Relaxed structures: P42/mnm RuO2(101) on I4/mcm Ir3Si(101)

2 cells of RuO2(101) on 2 of Ir3Si(101), with [10-1] along [11-1]; the film is strained by +3.8% and −1.5% in the plane and −1.0% along its normal. The learned potential PET-MAD placed the film on the substrate, for up to three pairs of terminations. DFT then relaxed up to 6 Å on each side of the interface, with the rest of the substrate held and the rest of the film rigid, and the same atoms of each slab alone.

The strained slab of P42/mnm RuO2(101) alone (40 O and 20 Ru atoms), relaxed in r2SCAN+rVV10:
60
Lattice="-2.6138 4.7622 0 -7.8414 -4.7622 0 0 0 25.6" pbc="T T F"
O -5.244 -3.061 7.074
O -6.863 -0.856 7.122
O -1.323 -0.68 7.074
O -2.942 1.525 7.122
Ru -6.859 -2.58 7.817
Ru -2.938 -0.199 7.817
Ru -6.4 0.823 7.806
Ru -2.479 3.204 7.806
O -8.655 -2.488 8.54
O -4.734 -0.106 8.54
O -9.557 0.141 8.489
O -5.636 2.522 8.489
O -6.96 0.23 9.543
O -3.039 2.612 9.543
O -6.114 -2.444 9.576
O -2.193 -0.062 9.576
Ru -5.425 -0.739 10.286
Ru -8.726 0.436 10.271
Ru -1.505 1.642 10.286
Ru -4.805 2.817 10.271
O -7.85 -4.135 11.049
O -3.929 -1.754 11.049
O -8.674 -1.436 11.022
O -4.753 0.945 11.022
O -6.115 -1.339 12.048
O -2.195 1.042 12.048
O -7.915 0.725 12.071
O -3.994 3.106 12.071
Ru -4.604 -2.354 12.804
Ru -7.871 -1.163 12.804
Ru -0.683 0.027 12.804
Ru -3.95 1.218 12.804
O -7.795 -3.038 13.532
O -3.874 -0.657 13.532
O -9.641 -0.988 13.552
O -5.72 1.393 13.552
O -5.265 -2.95 14.562
O -7.072 -0.895 14.585
O -1.344 -0.569 14.562
O -3.152 1.486 14.585
Ru -7.004 -2.752 15.342
Ru -3.083 -0.371 15.342
Ru -6.396 0.79 15.316
Ru -2.475 3.171 15.316
O -9.61 0.117 16.031
O -5.689 2.499 16.031
O -8.783 -2.572 16.062
O -4.863 -0.191 16.062
O -6.191 -2.43 17.132
O -2.27 -0.049 17.132
O -7.097 0.195 17.068
O -3.176 2.576 17.068
Ru -5.435 -0.725 17.809
Ru -8.891 0.303 17.797
Ru -1.515 1.656 17.809
Ru -4.97 2.684 17.797
O -7.894 -3.988 18.544
O -3.974 -1.607 18.544
O -8.882 -1.421 18.482
O -4.961 0.96 18.482
